Relaxed surfaces of ThK2Cu2S4 (C2/m)

Miller indices refer to the conventional cell with roughly a = 14.6 Å, b = 4.1 Å, c = 7.6 Å, beta = 110.0°. A slab's termination, or an adsorbate's site, needn't be the most stable one. Unless it was free, the lattice is the bulk crystal's, which may come from another functional.

A (001) slab (4 Cu, 4 K, 8 S and 2 Th atoms), relaxed in r2SCAN:
18
Lattice="4.0127 0 0 -2.0064 7.2674 0 0 0 28.9724" pbc="T T F"
K 0 3.13 8.122
S 2.006 1.001 9.19
S 2.006 4.724 9.756
Cu 2.006 2.627 10.893
Th 2.006 7.252 10.862
Cu 0 4.58 11.092
S 0 2.449 12.189
S 0 6.338 12.603
K 2.006 4.134 14.035
K 0 0.505 14.938
S 0 5.568 16.369
S 2.006 2.189 16.784
Cu 2.006 0.058 17.881
Cu 0 2.012 18.079
Th 2.006 4.654 18.111
S 2.006 7.182 19.216
S 0 3.638 19.783
K 2.006 1.508 20.85

A (20-1) slab (6 Cu, 6 K, 12 S and 3 Th atoms), relaxed in r2SCAN:
27
Lattice="4.0127 0 0 2.0064 8.5206 0 0 0 32.3874" pbc="T T F"
Cu 2.006 1.481 8.268
K 2.006 4.972 8.299
S 4.013 7.67 8.358
S 4.013 2.477 8.663
Th 2.006 8.497 10.103
S 2.006 6.099 11.498
S 2.006 0.876 11.844
K 4.013 3.638 11.847
Cu 4.013 7.111 12.377
Cu 2.006 5.933 13.893
K 4.013 0.883 14.424
S 2.006 3.656 14.464
S 4.013 6.949 14.764
Th 4.013 4.564 16.194
S 4.013 2.179 17.624
S 2.006 5.473 17.923
K 4.013 8.246 17.963
Cu 2.006 3.196 18.495
Cu 4.013 2.018 20.01
K 4.013 5.491 20.541
S 2.006 8.252 20.544
S 2.006 3.029 20.89
Th 2.006 0.632 22.284
S 4.013 6.651 23.724
S 4.013 1.459 24.029
K 2.006 4.157 24.088
Cu 2.006 7.648 24.119
